Relaxed surfaces of NiPt (P4/mmm)

Miller indices refer to the conventional cell with roughly a = 2.7 Å, c = 3.6 Å. A slab's termination, or an adsorbate's site, needn't be the most stable one. Unless it was free, the lattice is the bulk crystal's, which may come from another functional.

A (101) slab (4 Ni and 4 Pt atoms, net moment 5.5 μB), relaxed in r2SCAN:
8
Lattice="2.7099 0 0 0 4.4839 0 0 0 20.697" pbc="T T F"
Pt 1.355 2.226 7.125
Ni 0 4.431 7.146
Ni 0 2.847 9.233
Pt 1.355 0.611 9.31
Pt 1.355 3.444 11.387
Ni 0 1.207 11.464
Pt 1.355 1.829 13.572
Ni 0 4.107 13.551

A (101) slab with H2O added as an adsorbate (2 H, 16 Ni, 1 O and 16 Pt atoms, net moment 22 μB), relaxed in r2SCAN with the first 16 atoms held:
35
Lattice="5.4199 4.4839 0 -5.4199 4.4839 0 0 0 20.697" pbc="T T F"
Pt -1.355 2.226 5.875
Pt 1.355 2.226 5.875
Ni -2.71 4.431 5.896
Ni 0 4.431 5.896
Ni 2.71 4.431 5.896
Pt -1.355 6.71 5.875
Pt 1.355 6.71 5.875
Ni 0 8.915 5.896
Ni -2.71 2.847 7.983
Ni 0 2.847 7.983
Ni 2.71 2.847 7.983
Ni 0 7.331 7.983
Pt -4.065 5.094 8.06
Pt -1.355 5.094 8.06
Pt 1.355 5.094 8.06
Pt 4.065 5.094 8.06
Pt -4.064 3.449 10.13
Pt 4.065 3.448 10.129
Ni -0.002 1.216 10.205
Pt -1.348 3.46 10.163
Pt 1.349 3.455 10.157
Ni -2.707 5.7 10.201
Ni 0 5.692 10.219
Ni 2.711 5.7 10.203
Pt -1.357 1.805 12.315
Pt 1.357 1.804 12.314
Ni -2.72 4.106 12.301
Ni 2.722 4.106 12.289
Pt -1.363 6.333 12.315
Pt 1.362 6.325 12.314
Ni -0.001 8.585 12.295
Ni -0.015 4.104 12.419
O 0.088 4.058 14.53
H 0.583 3.238 14.68
H 0.708 4.777 14.72

A (101) slab with NH3 added as an adsorbate (3 H, 1 N, 16 Ni and 16 Pt atoms, net moment 21.9 μB), relaxed in r2SCAN with the first 16 atoms held:
36
Lattice="5.4199 4.4839 0 -5.4199 4.4839 0 0 0 20.697" pbc="T T F"
Pt -1.355 2.226 5.875
Pt 1.355 2.226 5.875
Ni -2.71 4.431 5.896
Ni 0 4.431 5.896
Ni 2.71 4.431 5.896
Pt -1.355 6.71 5.875
Pt 1.355 6.71 5.875
Ni 0 8.915 5.896
Ni -2.71 2.847 7.983
Ni 0 2.847 7.983
Ni 2.71 2.847 7.983
Ni 0 7.331 7.983
Pt -4.065 5.094 8.06
Pt -1.355 5.094 8.06
Pt 1.355 5.094 8.06
Pt 4.065 5.094 8.06
Pt -1.356 3.447 10.126
Pt 1.356 3.447 10.127
Ni 0 1.207 10.22
Pt -4.074 3.462 10.166
Pt 4.074 3.463 10.167
Ni -2.709 5.702 10.201
Ni 0 5.702 10.203
Ni 2.709 5.702 10.201
Pt -1.364 1.849 12.313
Pt 1.365 1.847 12.313
Ni -2.692 4.108 12.288
Ni 0 4.101 12.29
Ni 2.694 4.108 12.29
Pt -1.356 6.286 12.313
Pt 1.357 6.286 12.314
Ni 0 8.587 12.466
N 0.001 8.561 14.497
H -0.782 8.011 14.835
H 0.86 8.137 14.833
H -0.07 0.534 14.87
